Relaxed structures from a DFT study of self-trapped holes (a peroxide at charge +2) in amorphous In-Ga-Zn oxide (In:Ga:Zn = 2:3:1)

They can include metastable forms and reference structures, such as a clean host or a free molecule. Learned potentials proposed many of the starting structures, and made any amorphous part.

A periodic cell (Ga36In24O102Zn12, charge +1, net moment 1 μB), relaxed in HSE06:
174
Lattice="13.1329 0 0 0 13.1329 0 0 0 13.1329" pbc="T T T"
In 2.337 3.385 0.07
O 9.559 3.797 0.189
O 3.84 1.998 0.322
Ga 9.953 1.976 0.444
O 12.479 8.955 0.366
Ga 5.064 9.593 0.436
Ga 3.968 12.521 0.433
In 7.46 3.739 0.519
In 7.52 7.232 0.592
O 10.325 11.432 0.666
O 0.278 13.128 0.672
O 11.711 5.359 0.769
Zn 3.065 6.989 0.823
Ga 7.088 0.059 0.86
O 3.656 5.134 0.941
Ga 12.733 1.644 0.973
In 8.293 10.363 1.015
O 8.218 1.537 1.135
In 12.694 7.139 1.204
O 2.062 10.587 1.236
O 6.611 9.019 1.341
O 4.95 11.227 1.28
O 0.771 2.943 1.482
O 9.259 6.713 1.649
O 3.91 8.562 1.571
Ga 10.019 4.957 1.67
O 5.831 3.22 1.825
O 11.074 1.401 1.914
O 3.263 0.102 1.969
Ga 4.4 1.662 2.044
O 0.966 5.963 2.177
O 6.153 6.482 2.159
O 7.593 11.905 2.15
In 1.33 12.29 2.294
O 5.948 0.684 2.44
Ga 10.89 11.323 2.405
O 8.277 4.297 2.459
Zn 12.956 4.361 2.584
Ga 2.908 9.77 2.705
In 4.64 4.731 2.755
O 12.61 10.962 2.826
Zn 5.422 8.163 2.94
O 9.573 9.973 2.858
Zn 9.972 7.992 3.028
O 11.059 4.475 3.129
O 11.938 7.913 3.127
In 7.256 2.304 3.164
O 3.557 2.806 3.21
In 5.72 11.756 3.195
O 1.566 8.529 3.273
In 7.586 5.933 3.617
Ga 1.758 6.706 3.638
O 1.042 0.701 3.699
Ga 10.472 1.104 3.695
Ga 13.082 9.386 3.657
O 10.06 12.42 3.67
O 3.494 6.193 3.833
O 4.518 10.031 3.751
Ga 1.929 2.302 3.872
O 2.067 11.045 3.906
O 9.001 2.079 4.137
O 0.88 3.73 4.149
Ga 8.857 11.053 4.281
O 5.904 4.908 4.396
O 8.782 7.417 4.406
O 7.079 10.761 4.618
O 4.627 12.547 4.827
In 10.163 3.817 4.875
O 5.845 7.87 4.856
O 11.417 2.054 4.976
O 6.146 2.337 5.013
O 0.784 6.369 5.142
Zn 12.154 7.204 5.093
Ga 3.39 11.214 5.199
O 12.56 12.295 5.22
O 8.354 4.753 5.441
O 12.532 9.164 5.427
Ga 1.156 0.055 5.455
Ga 5.931 9.568 5.548
O 2.495 1.643 5.641
In 4.694 6.259 5.569
In 4.558 1.256 5.672
Ga 1.006 4.649 5.696
O 11.133 5.775 5.839
Ga 6.747 3.849 5.949
O 9.733 10.635 5.897
Zn 9.289 6.472 6.012
O 4.267 10.019 6.353
In 11.741 10.803 6.364
O 2.222 12.032 6.453
O 2.549 4.344 6.642
O 0.08 0.788 6.76
Ga 11.801 2.124 6.774
Zn 8.714 9.304 6.755
O 13.09 3.605 6.936
O 5.687 5.03 6.919
O 10.415 3.512 7.145
O 3.51 7.098 7.056
O 6.881 9.493 7.173
Zn 1.818 2.586 7.306
O 7.465 2.659 7.406
O 9.412 7.73 7.434
Ga 3.587 8.837 7.546
O 4.742 1.193 7.743
In 11.847 5.132 7.725
O 0.474 6.338 7.973
O 1.844 9.223 7.995
Zn 1.517 11.121 8.022
Ga 8.921 3.467 8.226
O 12.602 11.448 8.206
In 2.546 5.646 8.274
O 11.347 1.249 8.356
Ga 12.923 0.255 8.58
Ga 6.233 1.889 8.605
O 8.274 5.153 8.556
In 6.229 5.519 8.822
Ga 0.764 7.973 8.761
O 1.417 1.44 8.881
Ga 6.525 9.061 8.921
Ga 8.971 6.822 8.969
O 4.674 8.916 9.064
In 3.441 0.357 9.198
O 10.758 5.992 9.181
O 7.123 7.366 9.324
O 5.812 3.528 9.38
O 2.384 3.853 9.427
O 4.299 5.798 9.634
O 12.44 8.721 9.563
O 2.081 11.977 9.661
O 4.721 11.91 9.822
O 7.027 0.706 9.857
O 9.267 2.741 9.89
O 1.911 7.028 10.013
Zn 12.179 10.712 10.03
Ga 4.122 3.737 10.071
O 7.494 10.176 10.068
Ga 1.094 2.787 10.247
O 12.464 3.443 10.218
Ga 11.399 7.347 10.229
O 12.48 0.149 10.423
In 11.129 1.8 10.401
O 9.662 7.923 10.368
O 4.162 1.804 10.467
In 3.851 7.802 10.608
Ga 3.459 10.991 10.839
Ga 8.063 1.793 10.908
Ga 8.915 9.448 11.022
In 6.371 11.83 11.021
O 2.577 9.418 11.134
O 10.34 10.694 11.06
Ga 1.082 6.393 11.533
O 12.374 6.434 11.453
O 0.021 10.964 11.719
O 9.567 1.027 11.835
O 1.429 1.91 11.803
In 0.934 12.944 11.771
O 4.303 3.965 11.873
O 5.073 10.201 11.851
O 6.834 2.562 12.027
O 1.162 4.645 12.034
Zn 9.664 12.257 12.049
Ga 5.06 1.944 12.065
In 12.148 4.356 12.151
O 2.875 12.208 12.161
O 4.527 7.187 12.405
O 7.8 11.936 12.569
O 5.572 0.175 12.738
O 11.692 2.319 12.671
Ga 4.975 5.438 12.695
O 6.815 5.523 12.734
O 8.59 8.878 12.738
Zn 11.528 10.351 12.719
In 1.251 9.589 12.752
O 1.484 7.451 12.97
